Relaxed point defects in Ag2ZnGeTe4 (I-4)

Each is one defect in a periodic cell, named by the atoms that it adds and removes. Nearby atoms may have rearranged, and its site needn't be the most stable one. Unless it was free, the lattice is the bulk crystal's, which may come from another functional.

One Zn vacancy (Ag16Ge8Te32Zn7), relaxed in r2SCAN+rVV10:
63
Lattice="-12.6388 0 0 0 -12.6388 0 18.9582 18.9582 12.0051" pbc="T T T"
Zn -9.512 -9.485 0.006
Ag -0.001 -6.319 0.001
Zn -3.132 -3.155 0.005
Ag -0.003 0.001 0.049
Te -8.034 -7.858 1.481
Te -1.665 -7.907 1.532
Te -4.61 -4.78 1.481
Te 1.661 -4.73 1.532
Te -8.019 -1.574 1.478
Te -1.694 -1.573 1.54
Te -4.624 1.574 1.479
Te 1.688 1.573 1.541
Ge -3.125 -6.302 3.019
Ge 3.12 -6.337 3.019
Ag -6.326 -3.186 2.992
Ge 3.132 -0.052 3.039
Ge -3.138 0.051 3.04
Ag -6.32 3.186 2.992
Ag 0.129 -3.035 3.144
Ag -0.136 3.035 3.146
Te 4.684 -4.852 4.522
Te -1.594 -4.806 4.543
Te -4.725 -1.472 4.493
Te 4.72 1.468 4.493
Te 1.59 4.805 4.543
Te -4.689 4.852 4.521
Te 1.499 -1.203 4.686
Te -1.504 1.201 4.687
Ag 3.04 -3.105 5.904
Ag -3.042 3.108 5.902
Zn 6.318 -0.001 5.991
Zn -0.002 6.319 6.014
Zn 6.317 6.319 6.003
Ag 3.106 3.039 6.101
Ag 9.529 9.597 6.102
Te 1.2 1.5 7.316
Te 11.435 11.138 7.317
Te 7.831 1.593 7.461
Te 4.849 4.686 7.484
Te 11.166 4.723 7.512
Te 1.468 7.917 7.511
Te 7.785 7.952 7.484
Te 4.803 11.048 7.464
Ag 9.6 12.505 8.858
Ag 3.031 12.771 8.861
Ge 6.334 3.122 8.986
Ge 12.688 3.132 8.963
Ag 3.183 6.316 9.013
Ag 9.45 6.32 9.013
Ge 6.3 9.516 8.987
Ge 12.584 9.505 8.964
Te 7.855 4.606 10.525
Te 14.21 4.619 10.524
Te 4.777 8.031 10.524
Te 11.062 8.018 10.525
Te 14.209 10.948 10.465
Te 7.906 10.976 10.474
Te 4.729 14.301 10.474
Te 11.063 14.328 10.462
Ag 12.637 6.32 12.004
Zn 15.791 9.51 12
Ag 12.636 12.64 11.955
Zn 9.483 15.768 11.998

Cu in place of one Zn atom (Ag24CuGe12Te48Zn11, charge -1), relaxed in r2SCAN+rVV10:
96
Lattice="-9.4791 -9.4791 -6.0026 9.4791 -9.4791 -6.0026 6.3194 -6.3194 12.0051" pbc="T T T"
Te 1.692 -17.404 -10.496
Ag -0.041 -15.826 -8.964
Te -4.718 -14.102 -7.496
Te 1.608 -14.115 -7.493
Te 1.543 -20.368 -7.441
Ag -3.14 -15.809 -6.032
Ag 3.137 -15.825 -5.96
Zn 0.005 -12.655 -6.004
Zn 6.32 -12.627 -5.994
Ag -3.162 -9.484 -6.001
Ag 3.155 -9.478 -6.003
Ag 9.466 -9.477 -5.985
Te 1.406 -17.412 -4.568
Te 4.838 -20.569 -4.533
Te -1.457 -14.248 -4.508
Te 4.852 -14.237 -4.523
Te -4.866 -11.044 -4.514
Te 1.457 -11.042 -4.51
Te 7.765 -11.036 -4.487
Te -1.472 -7.912 -4.511
Te 4.853 -7.913 -4.53
Ag 3.142 -18.934 -3.034
Ge 0.046 -15.824 -3.033
Ge 6.314 -15.786 -3.001
Ag -3.16 -12.647 -3.001
Ag 3.167 -12.631 -2.988
Ag 9.492 -12.627 -2.961
Ge -6.356 -9.523 -2.973
Ge -0.002 -9.474 -3.006
Ge 6.339 -9.427 -2.976
Ag -3.178 -6.327 -2.98
Ag 3.154 -6.322 -3.004
Te 4.759 -23.579 -1.496
Te -1.551 -17.251 -1.51
Te 4.764 -17.267 -1.501
Te 1.558 -14.339 -1.489
Te 7.861 -14.335 -1.478
Te -1.556 -10.936 -1.493
Te 4.776 -10.933 -1.5
Te -4.784 -8.032 -1.491
Te 1.552 -8.023 -1.485
Te -1.564 -4.614 -1.491
Te 7.912 -8.073 -1.429
Ag 6.315 -18.966 0.001
Zn 3.164 -15.798 -0.012
Zn 9.476 -15.79 0.002
Ag 0.002 -12.641 0.001
Ag 6.325 -12.616 0.04
Ag 12.599 -12.624 -0.048
Zn -3.175 -9.482 -0.009
Zn 3.176 -9.481 -0.008
Cu 9.468 -9.48 -0.002
Ag -0.013 -6.319 0.006
Zn 3.154 -3.164 -0.005
Te 8.054 -11.031 1.427
Te 4.617 -20.528 1.493
Te 1.694 -17.395 1.478
Te 8.014 -17.399 1.483
Te -1.708 -14.204 1.485
Te 4.613 -14.199 1.492
Te 10.928 -14.19 1.497
Te 1.697 -11.07 1.485
Te -1.714 -7.884 1.494
Te 4.631 -7.878 1.487
Te 1.685 -4.755 1.493
Ge 3.153 -18.96 2.992
Ge 9.467 -18.961 3.004
Ag -0.008 -15.802 3.005
Ag 6.315 -15.8 3.005
Ag 12.62 -15.796 3.003
Ge -3.174 -12.635 2.988
Ge 3.154 -12.635 3
Ge 9.43 -12.604 2.963
Ag -0.009 -9.482 3.01
Ag 6.339 -9.507 2.983
Ge 3.158 -6.323 2.989
Te 4.717 -17.513 4.511
Te 11.027 -17.506 4.514
Te 1.597 -14.096 4.517
Te 7.922 -14.099 4.509
Te -1.609 -11.192 4.513
Te 4.709 -11.179 4.51
Te 11.028 -11.187 4.484
Te 1.598 -7.774 4.512
Te 4.703 -4.868 4.513
Zn -0.018 -12.652 6.017
Zn 6.314 -12.642 5.995
Zn 12.624 -12.629 5.981
Ag 3.147 -9.483 6.008
Ag 9.48 -9.483 5.985
Zn 6.319 -6.33 5.985
Te 1.45 -11.044 7.498
Te 7.773 -11.036 7.486
Te 4.846 -7.913 7.488
Ge 6.309 -9.475 8.997
Te 7.859 -8.023 10.52

Cu in place of one Zn atom (Ag24CuGe12Te48Zn11, charge +1), relaxed in r2SCAN+rVV10:
96
Lattice="-9.4791 -9.4791 -6.0026 9.4791 -9.4791 -6.0026 6.3194 -6.3194 12.0051" pbc="T T T"
Te 1.678 -17.4 -10.494
Ag -0.051 -15.828 -8.98
Te -4.723 -14.11 -7.489
Te 1.591 -14.112 -7.506
Te 1.538 -20.375 -7.441
Ag -3.139 -15.806 -6.032
Ag 3.127 -15.806 -5.976
Zn -0.004 -12.658 -5.994
Zn 6.319 -12.63 -6.005
Ag -3.165 -9.488 -5.995
Ag 3.154 -9.478 -5.985
Ag 9.47 -9.477 -5.99
Te 1.418 -17.4 -4.565
Te 4.835 -20.562 -4.526
Te -1.469 -14.246 -4.502
Te 4.842 -14.231 -4.525
Te -4.868 -11.039 -4.505
Te 1.457 -11.043 -4.504
Te 7.777 -11.037 -4.496
Te -1.479 -7.921 -4.502
Te 4.854 -7.917 -4.506
Ag 3.126 -18.949 -3.033
Ge 0.024 -15.814 -3.022
Ge 6.306 -15.794 -3.01
Ag -3.171 -12.644 -2.999
Ag 3.164 -12.635 -2.986
Ag 9.491 -12.628 -2.978
Ge -6.354 -9.505 -2.973
Ge -0.005 -9.475 -2.994
Ge 6.34 -9.45 -2.973
Ag -3.181 -6.322 -2.988
Ag 3.152 -6.321 -3.005
Te 4.749 -23.587 -1.49
Te -1.559 -17.264 -1.514
Te 4.74 -17.273 -1.514
Te 1.558 -14.338 -1.484
Te 7.857 -14.325 -1.485
Te -1.561 -10.946 -1.492
Te 4.773 -10.941 -1.488
Te -4.784 -8.018 -1.484
Te 1.559 -8.017 -1.48
Te -1.565 -4.619 -1.494
Te 7.916 -8.062 -1.42
Ag 6.3 -18.958 -0.005
Zn 3.16 -15.803 -0.004
Zn 9.476 -15.789 -0.004
Ag -0.001 -12.638 0.01
Ag 6.326 -12.618 0.046
Ag 12.601 -12.616 -0.044
Zn -3.168 -9.482 -0.006
Zn 3.173 -9.48 0.004
Cu 9.478 -9.479 0.016
Ag -0.009 -6.312 0.003
Zn 3.158 -3.161 0.003
Te 8.054 -11.028 1.438
Te 4.61 -20.524 1.498
Te 1.687 -17.398 1.485
Te 8 -17.392 1.479
Te -1.705 -14.202 1.488
Te 4.623 -14.203 1.496
Te 10.931 -14.19 1.49
Te 1.694 -11.073 1.494
Te -1.703 -7.88 1.49
Te 4.632 -7.868 1.491
Te 1.687 -4.752 1.502
Ge 3.144 -18.955 3.006
Ge 9.468 -18.954 2.998
Ag -0.009 -15.799 3.006
Ag 6.318 -15.8 3.019
Ag 12.623 -15.797 2.999
Ge -3.18 -12.647 2.993
Ge 3.15 -12.638 3.004
Ge 9.435 -12.626 2.977
Ag -0.012 -9.483 3.013
Ag 6.328 -9.51 2.976
Ge 3.157 -6.314 3.006
Te 4.714 -17.505 4.52
Te 11.025 -17.489 4.512
Te 1.596 -14.104 4.519
Te 7.915 -14.104 4.528
Te -1.619 -11.185 4.513
Te 4.717 -11.176 4.508
Te 11.016 -11.177 4.496
Te 1.596 -7.781 4.511
Te 4.711 -4.857 4.526
Zn -0.018 -12.65 6.013
Zn 6.305 -12.641 6.013
Zn 12.62 -12.638 5.991
Ag 3.153 -9.48 6.003
Ag 9.466 -9.475 5.995
Zn 6.322 -6.331 5.993
Te 1.453 -11.039 7.49
Te 7.774 -11.035 7.495
Te 4.851 -7.918 7.492
Ge 6.315 -9.472 9.007
Te 7.872 -8.016 10.524

Cu in place of one Zn atom (Ag24CuGe12Te48Zn11, atomic moments summing to 0.7 μB), relaxed in r2SCAN+rVV10:
96
Lattice="-9.4791 -9.4791 -6.0026 9.4791 -9.4791 -6.0026 6.3194 -6.3194 12.0051" pbc="T T T"
Te 1.687 -17.402 -10.502
Ag -0.039 -15.822 -8.974
Te -4.717 -14.109 -7.493
Te 1.606 -14.112 -7.498
Te 1.549 -20.371 -7.439
Ag -3.141 -15.808 -6.03
Ag 3.137 -15.823 -5.968
Zn 0.003 -12.658 -5.998
Zn 6.319 -12.632 -6.002
Ag -3.163 -9.488 -5.998
Ag 3.156 -9.479 -5.996
Ag 9.468 -9.48 -5.99
Te 1.413 -17.41 -4.562
Te 4.835 -20.566 -4.535
Te -1.469 -14.244 -4.507
Te 4.845 -14.234 -4.526
Te -4.865 -11.045 -4.508
Te 1.46 -11.044 -4.506
Te 7.774 -11.043 -4.494
Te -1.476 -7.918 -4.508
Te 4.855 -7.915 -4.519
Ag 3.138 -18.941 -3.037
Ge 0.025 -15.82 -3.031
Ge 6.311 -15.791 -3.011
Ag -3.166 -12.649 -2.997
Ag 3.165 -12.635 -2.985
Ag 9.498 -12.631 -2.968
Ge -6.354 -9.515 -2.979
Ge -0.005 -9.476 -3.002
Ge 6.345 -9.442 -2.978
Ag -3.176 -6.327 -2.984
Ag 3.154 -6.325 -3.001
Te 4.754 -23.585 -1.492
Te -1.555 -17.261 -1.511
Te 4.753 -17.271 -1.509
Te 1.555 -14.347 -1.488
Te 7.86 -14.337 -1.481
Te -1.556 -10.945 -1.494
Te 4.778 -10.935 -1.494
Te -4.783 -8.031 -1.488
Te 1.556 -8.027 -1.485
Te -1.561 -4.617 -1.493
Te 7.914 -8.061 -1.428
Ag 6.31 -18.964 -0.004
Zn 3.162 -15.802 -0.006
Zn 9.478 -15.793 0.002
Ag 0.001 -12.643 0.005
Ag 6.326 -12.62 0.04
Ag 12.601 -12.626 -0.045
Zn -3.169 -9.486 -0.008
Zn 3.173 -9.481 -0.002
Cu 9.474 -9.477 0.004
Ag -0.009 -6.321 0.002
Zn 3.158 -3.164 -0.003
Te 8.05 -11.024 1.431
Te 4.615 -20.529 1.495
Te 1.688 -17.395 1.482
Te 8.005 -17.398 1.481
Te -1.707 -14.207 1.484
Te 4.62 -14.202 1.497
Te 10.936 -14.196 1.495
Te 1.694 -11.072 1.489
Te -1.706 -7.886 1.492
Te 4.633 -7.876 1.487
Te 1.687 -4.756 1.491
Ge 3.148 -18.958 2.997
Ge 9.471 -18.962 2.997
Ag -0.012 -15.802 3.008
Ag 6.318 -15.802 3.015
Ag 12.621 -15.799 3.004
Ge -3.18 -12.646 2.987
Ge 3.149 -12.637 3.002
Ge 9.434 -12.617 2.961
Ag -0.007 -9.482 3.014
Ag 6.333 -9.509 2.979
Ge 3.16 -6.32 2.994
Te 4.716 -17.516 4.517
Te 11.024 -17.503 4.513
Te 1.597 -14.104 4.517
Te 7.921 -14.096 4.519
Te -1.616 -11.193 4.508
Te 4.713 -11.18 4.508
Te 11.018 -11.183 4.484
Te 1.602 -7.778 4.512
Te 4.705 -4.867 4.518
Zn -0.016 -12.65 6.01
Zn 6.309 -12.641 6.005
Zn 12.621 -12.633 5.981
Ag 3.151 -9.485 6.005
Ag 9.473 -9.483 5.994
Zn 6.317 -6.332 5.988
Te 1.455 -11.046 7.493
Te 7.773 -11.04 7.495
Te 4.844 -7.916 7.488
Ge 6.309 -9.472 8.998
Te 7.864 -8.026 10.522

Sb in place of one Te atom (Ag24Ge12SbTe47Zn12, charge -1), relaxed in r2SCAN+rVV10:
96
Lattice="-9.4791 -9.4791 -6.0026 9.4791 -9.4791 -6.0026 6.3194 -6.3194 12.0051" pbc="T T T"
Te 1.7 -17.39 -10.51
Ag 0.004 -15.802 -8.968
Te 1.587 -20.423 -7.511
Te -4.701 -14.109 -7.489
Te 1.641 -14.124 -7.463
Ag 3.149 -22.102 -6.006
Ag -3.12 -15.797 -5.993
Ag 3.177 -15.81 -5.967
Zn -0.003 -12.678 -5.993
Zn -6.308 -12.644 -6.01
Zn 6.339 -12.625 -6.002
Ag -3.152 -9.488 -6.005
Ag 3.15 -9.481 -6.005
Zn 0.053 -18.918 -5.946
Sb 1.57 -17.396 -4.568
Te 4.841 -20.545 -4.494
Te -1.448 -14.242 -4.472
Te 4.872 -14.218 -4.521
Te -4.86 -11.041 -4.51
Te 1.457 -11.05 -4.514
Te 7.781 -11.023 -4.503
Te -1.453 -7.917 -4.527
Te 4.846 -7.917 -4.528
Ge 0.09 -15.88 -3.079
Ag 3.127 -18.939 -3.004
Ge 6.307 -15.79 -2.999
Ag 3.15 -12.656 -2.986
Ag -3.159 -12.64 -2.991
Ag 9.469 -12.649 -3.001
Ge -6.324 -9.485 -2.993
Ge 0.001 -9.481 -3.008
Ge 6.318 -9.453 -2.993
Ag -3.15 -6.313 -3.007
Ag 3.16 -6.319 -2.996
Te 4.766 -23.569 -1.498
Te 4.774 -17.264 -1.479
Te -1.543 -17.228 -1.503
Te 1.53 -14.35 -1.492
Te 7.873 -14.344 -1.487
Te -1.554 -10.933 -1.485
Te 4.764 -10.943 -1.498
Te -4.751 -8.017 -1.506
Te 1.554 -8.026 -1.489
Te 7.894 -8.049 -1.47
Te -1.55 -4.613 -1.494
Ag 6.323 -25.267 0.001
Ag 6.321 -18.966 0.013
Ag -0.01 -18.944 -0.019
Zn -3.152 -15.804 -0.017
Zn 3.148 -15.788 -0.023
Zn 9.483 -15.792 -0.002
Ag 6.307 -12.652 0.002
Ag 0.001 -12.64 0.002
Zn -3.176 -9.484 -0.002
Zn 3.17 -9.48 -0.004
Ag -0.008 -6.324 0.005
Te 4.622 -20.527 1.505
Te 1.703 -17.403 1.473
Te 8.014 -17.38 1.474
Te -1.695 -14.211 1.486
Te 4.61 -14.212 1.497
Te 10.934 -14.188 1.495
Te 1.697 -11.07 1.489
Te 8.011 -11.087 1.469
Te -1.717 -7.882 1.493
Te 4.631 -7.877 1.486
Te 1.698 -4.76 1.481
Ge 3.159 -18.953 3.002
Ge 9.454 -18.948 3.002
Ag 0.005 -15.807 3.001
Ag 6.318 -15.799 3.01
Ag 12.627 -15.794 3.012
Ge -3.155 -12.635 2.983
Ge 3.163 -12.632 2.995
Ge 9.47 -12.616 2.997
Ag -0.008 -9.477 3.007
Ag 6.341 -9.47 3.008
Ge 3.163 -6.318 2.995
Te 4.73 -17.515 4.516
Te 11.033 -17.51 4.518
Te 1.61 -14.099 4.509
Te 7.925 -14.094 4.505
Te -1.603 -11.187 4.518
Te 4.721 -11.177 4.507
Te 11.036 -11.185 4.524
Te 1.607 -7.777 4.513
Te 4.704 -4.86 4.519
Zn 0.007 -12.64 6.004
Zn 6.329 -12.633 5.992
Zn 12.638 -12.641 6.003
Ag 3.164 -9.479 6.008
Te 1.455 -11.03 7.499
Te 7.786 -11.036 7.491
Te 4.853 -7.904 7.494
Ge 6.319 -9.474 8.991
Te 7.874 -8.026 10.517

Sb in place of one Te atom (Ag24Ge12SbTe47Zn12, atomic moments summing to 0.6 μB), relaxed in r2SCAN+rVV10:
96
Lattice="-9.4791 -9.4791 -6.0026 9.4791 -9.4791 -6.0026 6.3194 -6.3194 12.0051" pbc="T T T"
Te 1.686 -17.387 -10.501
Ag -0.025 -15.81 -8.971
Te 1.575 -20.42 -7.501
Te -4.711 -14.105 -7.486
Te 1.598 -14.134 -7.45
Ag -3.157 -15.798 -5.988
Ag 3.193 -15.81 -5.958
Zn -0.017 -12.666 -5.971
Zn -6.316 -12.64 -6.004
Zn 6.34 -12.608 -6.017
Ag -3.16 -9.486 -5.998
Ag 3.149 -9.478 -5.989
Zn 0.027 -18.937 -5.933
Te 4.864 -20.566 -4.529
Sb 1.54 -17.388 -4.536
Te -1.463 -14.259 -4.484
Te 4.875 -14.199 -4.514
Te -4.862 -11.042 -4.505
Te 1.453 -11.045 -4.504
Te 7.786 -11.02 -4.507
Te -1.463 -7.918 -4.517
Te 4.849 -7.901 -4.525
Ag 3.198 -18.948 -3.003
Ge 0.05 -15.844 -3.032
Ge 6.326 -15.785 -3.019
Ag 9.463 -12.65 -3.002
Ag -3.16 -12.647 -2.996
Ag 3.143 -12.648 -2.979
Ge -6.339 -9.491 -3.001
Ge -0.002 -9.475 -3.001
Ge 6.322 -9.458 -2.999
Ag -3.156 -6.314 -2.998
Ag 3.158 -6.319 -2.989
Te 4.755 -23.562 -1.491
Te -1.557 -17.238 -1.487
Te 4.753 -17.221 -1.487
Te 1.525 -14.334 -1.475
Te 7.866 -14.346 -1.481
Te -1.552 -10.942 -1.495
Te 4.758 -10.931 -1.5
Te -4.763 -8.031 -1.502
Te 1.556 -8.027 -1.487
Te 7.872 -8.04 -1.456
Te -1.549 -4.611 -1.494
Ag 6.321 -25.261 0
Zn 3.145 -22.089 -0.019
Ag 6.289 -18.95 -0.008
Zn 3.131 -15.77 0.008
Zn 9.467 -15.806 0.01
Ag -0.011 -12.632 0.017
Ag 6.295 -12.647 -0.006
Ag 12.623 -12.631 -0.014
Zn -3.153 -9.481 -0.014
Zn 3.159 -9.481 0.005
Ag -0.003 -6.322 -0.002
Te 4.617 -20.52 1.505
Te 1.692 -17.4 1.487
Te 7.99 -17.405 1.496
Te -1.701 -14.209 1.492
Te 4.614 -14.198 1.509
Te 10.932 -14.195 1.49
Te 1.689 -11.07 1.496
Te 7.988 -11.085 1.475
Te -1.701 -7.884 1.488
Te 4.619 -7.882 1.498
Te 1.692 -4.759 1.482
Ge 3.153 -18.953 3.008
Ge 9.462 -18.975 3.012
Ag -0.001 -15.798 3.013
Ag 6.31 -15.799 3.021
Ag 12.627 -15.793 3.014
Ge -3.155 -12.642 2.994
Ge 3.147 -12.631 3.007
Ge 9.453 -12.633 2.981
Ag -0.008 -9.476 3.016
Ag 6.324 -9.474 3.018
Ge 3.153 -6.315 2.997
Te 4.723 -17.517 4.526
Te 11.016 -17.5 4.515
Te 1.599 -14.096 4.524
Te 7.927 -14.094 4.52
Te -1.617 -11.177 4.518
Te 4.71 -11.18 4.516
Te 11.015 -11.142 4.476
Te 1.6 -7.773 4.52
Te 4.704 -4.862 4.513
Zn -0.014 -12.639 6.008
Zn 6.318 -12.635 6.001
Ag 3.151 -9.48 6.01
Ag 9.461 -9.47 6.005
Zn 6.306 -6.317 6.003
Te 1.452 -11.042 7.498
Te 7.779 -11.044 7.501
Te 4.844 -7.913 7.496
Ge 6.321 -9.466 8.998
Te 7.872 -8.02 10.522

Al in place of one Ge atom (Ag24AlGe11Te48Zn12, charge -1), relaxed in r2SCAN+rVV10:
96
Lattice="-9.4791 -9.4791 -6.0026 9.4791 -9.4791 -6.0026 6.3194 -6.3194 12.0051" pbc="T T T"
Te 1.694 -17.396 -10.507
Ag -0.003 -15.799 -8.974
Te 1.604 -20.435 -7.509
Te -4.724 -14.101 -7.517
Te 1.599 -14.089 -7.465
Zn 0.051 -18.951 -5.988
Ag -3.156 -15.774 -6
Ag 3.157 -15.819 -5.996
Zn -6.313 -12.641 -6.014
Zn -0.052 -12.638 -5.992
Zn 6.311 -12.642 -5.995
Ag -3.165 -9.478 -6.002
Ag 3.155 -9.479 -5.989
Ag 9.478 -9.482 -5.995
Te 4.865 -20.568 -4.505
Te 1.467 -17.369 -4.497
Te -1.456 -14.234 -4.507
Te 4.847 -14.236 -4.515
Te -4.86 -11.045 -4.51
Te 1.45 -11.041 -4.518
Te 7.773 -11.041 -4.506
Te -1.463 -7.915 -4.521
Te 4.866 -7.92 -4.516
Ag 3.167 -18.961 -2.996
Al 0.001 -15.803 -3.005
Ge 6.308 -15.796 -3.004
Ag -3.164 -12.663 -3
Ag 3.149 -12.631 -2.985
Ag 9.47 -12.648 -2.999
Ge -6.315 -9.486 -3.001
Ge -0.007 -9.485 -3.01
Ge 6.332 -9.463 -2.989
Ag -3.158 -6.317 -2.997
Ag 3.154 -6.337 -2.999
Te 4.766 -23.58 -1.49
Te -1.561 -17.262 -1.501
Te 4.764 -17.25 -1.481
Te 1.561 -14.347 -1.504
Te 7.868 -14.345 -1.485
Te -1.551 -10.948 -1.492
Te 4.771 -10.93 -1.5
Te -4.753 -8.028 -1.499
Te 1.548 -8.036 -1.489
Te 7.881 -8.031 -1.462
Te -1.556 -4.617 -1.48
Zn 3.165 -22.117 0
Ag 6.314 -18.962 -0.004
Zn 9.477 -15.802 0.002
Zn 3.159 -15.744 -0.017
Ag 0.02 -12.65 -0.004
Ag 6.32 -12.627 0.002
Zn -3.158 -9.495 -0.007
Zn 3.163 -9.483 -0.004
Ag -0.002 -6.326 0.006
Te 4.618 -20.517 1.505
Te 1.707 -17.387 1.458
Te 8.011 -17.4 1.486
Te -1.699 -14.213 1.471
Te 4.634 -14.188 1.508
Te 10.933 -14.2 1.499
Te 1.691 -11.065 1.495
Te 8.025 -11.076 1.477
Te -1.709 -7.885 1.492
Te 4.621 -7.877 1.478
Te 1.699 -4.758 1.482
Ge 9.46 -18.964 3.009
Ge 3.148 -18.935 2.995
Ag 0.001 -15.806 2.992
Ag 6.331 -15.787 3.006
Ag 12.623 -15.803 3.022
Ge -3.148 -12.659 2.988
Ge 3.159 -12.627 2.995
Ge 9.478 -12.624 3.002
Ag -0.009 -9.479 3.013
Ag 6.322 -9.474 3.001
Ge 3.164 -6.319 2.997
Te 4.717 -17.481 4.492
Te 11.019 -17.509 4.523
Te 1.602 -14.097 4.504
Te 7.935 -14.093 4.519
Te -1.608 -11.194 4.514
Te 4.716 -11.183 4.508
Te 11.039 -11.184 4.523
Te 1.606 -7.78 4.516
Te 4.714 -4.881 4.527
Zn -0.001 -12.645 6.003
Zn 6.322 -12.634 5.998
Ag 3.157 -9.488 6.01
Ag 9.47 -9.473 6
Zn 6.33 -6.374 5.994
Ag 3.162 -3.168 6.008
Te 1.45 -11.04 7.501
Te 7.783 -11.049 7.502
Te 4.839 -7.918 7.513
Ge 6.314 -9.485 8.998
Te 7.87 -8.027 10.512

Ga in place of one Ge atom (Ag24GaGe11Te48Zn12, charge -1), relaxed in r2SCAN+rVV10:
96
Lattice="-9.4791 -9.4791 -6.0026 9.4791 -9.4791 -6.0026 6.3194 -6.3194 12.0051" pbc="T T T"
Te 1.693 -17.395 -10.509
Ag -0.003 -15.796 -8.977
Te 1.604 -20.431 -7.506
Te -4.724 -14.102 -7.516
Te 1.599 -14.087 -7.467
Zn 0.048 -18.946 -5.985
Ag -3.155 -15.778 -6.004
Ag 3.158 -15.816 -5.999
Zn -6.313 -12.641 -6.014
Zn -0.05 -12.642 -5.987
Zn 6.31 -12.642 -5.996
Ag -3.165 -9.479 -6.002
Ag 3.151 -9.481 -5.988
Ag 9.477 -9.481 -5.996
Te 4.86 -20.564 -4.504
Te 1.469 -17.361 -4.502
Te -1.461 -14.239 -4.512
Te 4.846 -14.235 -4.516
Te -4.86 -11.046 -4.509
Te 1.452 -11.044 -4.515
Te 7.773 -11.042 -4.507
Te -1.462 -7.916 -4.521
Te 4.864 -7.921 -4.517
Ag 3.156 -18.957 -3.002
Ga 0.002 -15.799 -3.002
Ge 6.306 -15.795 -3.004
Ag -3.159 -12.664 -3.005
Ag 3.147 -12.639 -2.979
Ag 9.471 -12.647 -2.996
Ge -6.317 -9.485 -3.003
Ge -0.006 -9.487 -3.009
Ge 6.331 -9.465 -2.992
Ag -3.157 -6.317 -2.998
Ag 3.154 -6.338 -2.999
Te 4.764 -23.579 -1.491
Te -1.556 -17.265 -1.496
Te 4.761 -17.251 -1.483
Te 1.557 -14.34 -1.493
Te 7.866 -14.345 -1.485
Te -1.552 -10.949 -1.491
Te 4.77 -10.932 -1.501
Te -4.753 -8.028 -1.5
Te 1.547 -8.036 -1.488
Te 7.881 -8.031 -1.468
Te -1.557 -4.617 -1.48
Zn 3.164 -22.117 -0.001
Ag 6.312 -18.96 -0.005
Zn 9.476 -15.8 0.001
Zn 3.157 -15.746 -0.018
Ag 0.017 -12.647 0
Ag 6.32 -12.626 0.005
Zn -3.159 -9.495 -0.007
Zn 3.164 -9.483 -0.004
Ag -0.002 -6.326 0.007
Te 4.615 -20.516 1.503
Te 1.706 -17.389 1.459
Te 8.01 -17.399 1.485
Te -1.701 -14.212 1.472
Te 4.633 -14.189 1.508
Te 10.931 -14.198 1.498
Te 1.692 -11.063 1.496
Te 8.024 -11.072 1.48
Te -1.711 -7.884 1.492
Te 4.622 -7.877 1.478
Te 1.7 -4.758 1.484
Ge 9.46 -18.962 3.008
Ge 3.147 -18.936 2.996
Ag 0 -15.806 2.992
Ag 6.328 -15.789 3.008
Ag 12.622 -15.801 3.02
Ge -3.151 -12.657 2.986
Ge 3.158 -12.627 2.995
Ge 9.476 -12.622 3.002
Ag -0.009 -9.477 3.013
Ag 6.323 -9.468 3.008
Ge 3.168 -6.318 2.997
Te 4.717 -17.485 4.495
Te 11.019 -17.509 4.522
Te 1.601 -14.097 4.504
Te 7.933 -14.093 4.518
Te -1.61 -11.193 4.513
Te 4.715 -11.182 4.507
Te 11.037 -11.184 4.522
Te 1.607 -7.778 4.515
Te 4.716 -4.878 4.527
Zn -0.002 -12.644 6.001
Zn 6.321 -12.634 5.997
Ag 3.156 -9.487 6.01
Ag 9.469 -9.475 6.001
Zn 6.333 -6.372 5.99
Ag 3.161 -3.167 6.007
Te 7.781 -11.05 7.503
Te 1.45 -11.04 7.5
Te 4.839 -7.915 7.51
Ge 6.313 -9.483 8.997
Te 7.869 -8.027 10.512
